Relaxed structures: Pnma YF3(010) on Fm-3m SrSe(100)

2 cells of YF3(010) on 3 of SrSe(100), with [001] along [011]; the film is strained by +4.1% and +1.9% in the plane and −2.0% along its normal. The learned potential PET-MAD placed the film on the substrate, for up to three pairs of terminations. DFT then relaxed up to 6 Å on each side of the interface, with the rest of the substrate held and the rest of the film rigid, and the same atoms of each slab alone.

The interface (72 F, 18 Se, 18 Sr and 24 Y atoms), relaxed in r2SCAN+rVV10:
132
Lattice="4.4203 0 0 0 13.2608 0 0 0 50.4" pbc="T T F"
Se 0.001 0.004 6.523
Se 0.001 4.425 6.523
Se 0.001 8.845 6.523
Sr 2.212 2.214 6.605
Sr 2.212 6.634 6.605
Sr 2.212 11.054 6.605
Sr 0.005 0.005 9.642
Sr 0.005 4.425 9.642
Sr 0.005 8.845 9.642
Se 2.211 2.214 9.668
Se 2.211 6.634 9.668
Se 2.211 11.054 9.668
Se 0 0 12.778
Sr 2.21 2.21 12.778
Se 0 4.42 12.778
Sr 2.21 6.63 12.778
Se 0 8.841 12.778
Sr 2.21 11.051 12.778
Sr 0 0 15.904
Se 2.21 2.21 15.904
Sr 0 4.42 15.904
Se 2.21 6.63 15.904
Sr 0 8.841 15.904
Se 2.21 11.051 15.904
Sr 2.223 2.215 19.048
Se 0.002 8.839 18.987
Sr 2.223 11.045 19.035
Se 0.015 13.245 19.003
Se 0.003 4.429 19.055
Sr 2.204 6.621 19.059
Sr 4.413 8.846 22.036
Sr 0 13.237 22.068
Se 2.273 2.182 22.157
Sr 0.043 4.415 22.19
Se 2.26 11.017 22.247
Se 2.131 6.68 22.255
F 4.075 5.564 24.5
F 0.384 9.113 24.46
F 4.094 12.675 24.503
F 0.418 2.608 24.651
Y 0.81 7.213 25.678
F 2.834 8.175 25.677
Y 3.677 10.641 25.684
F 1.596 11.575 25.742
F 1.641 4.961 25.841
Y 0.793 0.729 25.86
F 2.867 1.638 25.885
Y 3.628 3.935 25.902
F 0.54 9.192 26.974
F 3.884 12.517 27.031
F 3.901 5.904 27.057
F 0.578 2.597 27.158
F 1.646 7.066 27.846
F 2.805 10.36 27.825
F 1.636 0.397 27.91
F 2.809 3.735 27.952
Y 3.017 5.705 29.148
F 3.711 7.977 29.139
Y 1.404 8.994 29.097
F 0.734 11.264 29.132
Y 3.027 12.286 29.137
F 3.712 1.312 29.155
Y 1.45 2.356 29.197
F 0.732 4.666 29.166
F 1.64 0.413 30.405
F 2.804 3.729 30.406
F 1.64 7.043 30.405
F 2.804 10.359 30.406
F 0.594 2.573 31.24
F 3.852 5.89 31.239
F 0.594 9.204 31.24
F 3.852 12.521 31.239
Y 0.819 0.616 32.498
F 2.94 1.655 32.498
Y 3.631 3.934 32.498
F 1.505 4.971 32.497
Y 0.819 7.247 32.498
F 2.94 8.285 32.498
Y 3.631 10.564 32.498
F 1.505 11.601 32.497
F 0.592 2.574 33.757
F 3.853 5.891 33.757
F 0.592 9.205 33.757
F 3.853 12.521 33.757
F 1.642 0.415 34.589
F 2.802 3.731 34.588
F 1.642 7.045 34.589
F 2.802 10.361 34.588
F 3.714 1.333 35.849
Y 1.417 2.371 35.848
F 0.731 4.648 35.849
Y 3.026 5.687 35.847
F 3.714 7.963 35.849
Y 1.417 9.001 35.848
F 0.731 11.279 35.849
Y 3.026 12.317 35.847
F 1.64 0.413 37.105
F 2.804 3.729 37.106
F 1.64 7.043 37.105
F 2.804 10.359 37.106
F 0.594 2.573 37.941
F 3.852 5.89 37.939
F 0.594 9.204 37.941
F 3.852 12.521 37.939
Y 0.805 0.621 39.207
F 2.95 1.653 39.197
Y 3.639 3.937 39.206
F 1.496 4.968 39.198
Y 0.805 7.251 39.207
F 2.95 8.283 39.197
Y 3.639 10.567 39.206
F 1.496 11.598 39.198
F 0.595 2.559 40.482
F 3.853 5.871 40.482
F 0.595 9.189 40.482
F 3.853 12.501 40.482
F 1.695 0.402 41.277
F 2.752 3.717 41.277
F 1.695 7.032 41.277
F 2.752 10.347 41.277
F 3.826 1.393 42.635
Y 1.515 2.295 42.578
F 0.623 4.715 42.634
Y 2.926 5.611 42.579
F 3.826 8.024 42.635
Y 1.515 8.925 42.578
F 0.623 11.346 42.634
Y 2.926 12.241 42.579
F 1.801 0.454 43.827
F 2.644 3.768 43.827
F 1.801 7.085 43.827
F 2.644 10.399 43.827

The strained slab of Pnma YF3(010) alone (72 F and 24 Y atoms), relaxed in r2SCAN+rVV10:
96
Lattice="4.4203 0 0 0 13.2608 0 0 0 33.6" pbc="T T F"
F 0.441 2.531 7.176
F 4.022 5.848 7.177
F 0.441 9.165 7.177
F 4.02 12.477 7.176
Y 0.722 0.689 8.41
F 2.837 1.58 8.356
Y 3.742 4.005 8.411
F 1.626 4.896 8.357
Y 0.719 7.322 8.411
F 2.836 8.213 8.355
Y 3.739 10.637 8.411
F 1.625 11.533 8.358
F 0.547 2.578 9.713
F 3.915 5.894 9.714
F 0.546 9.211 9.713
F 3.915 12.524 9.714
F 1.651 0.42 10.494
F 2.81 3.736 10.493
F 1.65 7.052 10.493
F 2.807 10.367 10.493
F 3.716 1.326 11.781
Y 1.445 2.354 11.775
F 0.745 4.642 11.78
Y 3.014 5.67 11.774
F 3.715 7.957 11.781
Y 1.443 8.985 11.775
F 0.743 11.271 11.781
Y 3.014 12.3 11.775
F 1.647 0.405 13.032
F 2.811 3.721 13.033
F 1.647 7.036 13.032
F 2.811 10.352 13.033
F 0.601 2.566 13.867
F 3.859 5.883 13.866
F 0.601 9.196 13.867
F 3.859 12.513 13.866
Y 0.826 0.609 15.125
F 2.946 1.647 15.125
Y 3.637 3.926 15.125
F 1.512 4.963 15.124
Y 0.826 7.239 15.125
F 2.946 8.278 15.125
Y 3.637 10.557 15.125
F 1.512 11.594 15.124
F 0.599 2.567 16.384
F 3.86 5.883 16.384
F 0.599 9.197 16.384
F 3.86 12.514 16.384
F 1.649 0.407 17.216
F 2.809 3.723 17.215
F 1.649 7.037 17.216
F 2.809 10.354 17.215
F 3.721 1.325 18.475
Y 1.423 2.363 18.475
F 0.738 4.641 18.476
Y 3.033 5.679 18.474
F 3.721 7.956 18.475
Y 1.423 8.994 18.475
F 0.738 11.271 18.476
Y 3.033 12.31 18.474
F 1.647 0.405 19.732
F 2.811 3.721 19.733
F 1.647 7.036 19.732
F 2.811 10.352 19.733
F 0.601 2.566 20.568
F 3.859 5.883 20.566
F 0.601 9.196 20.568
F 3.859 12.513 20.566
Y 0.811 0.613 21.834
F 2.957 1.645 21.824
Y 3.646 3.929 21.834
F 1.503 4.961 21.825
Y 0.811 7.244 21.834
F 2.957 8.275 21.824
Y 3.646 10.559 21.834
F 1.503 11.591 21.825
F 0.601 2.551 23.109
F 3.86 5.864 23.11
F 0.601 9.181 23.109
F 3.86 12.494 23.11
F 1.702 0.394 23.904
F 2.759 3.709 23.904
F 1.702 7.025 23.904
F 2.759 10.34 23.904
Y 1.521 2.287 25.205
Y 2.933 5.603 25.206
Y 1.521 8.917 25.205
Y 2.933 12.234 25.206
F 3.833 1.386 25.262
F 0.63 4.708 25.261
F 3.833 8.016 25.262
F 0.63 11.338 25.261
F 1.808 0.447 26.454
F 2.651 3.761 26.454
F 1.808 7.077 26.454
F 2.651 10.391 26.454
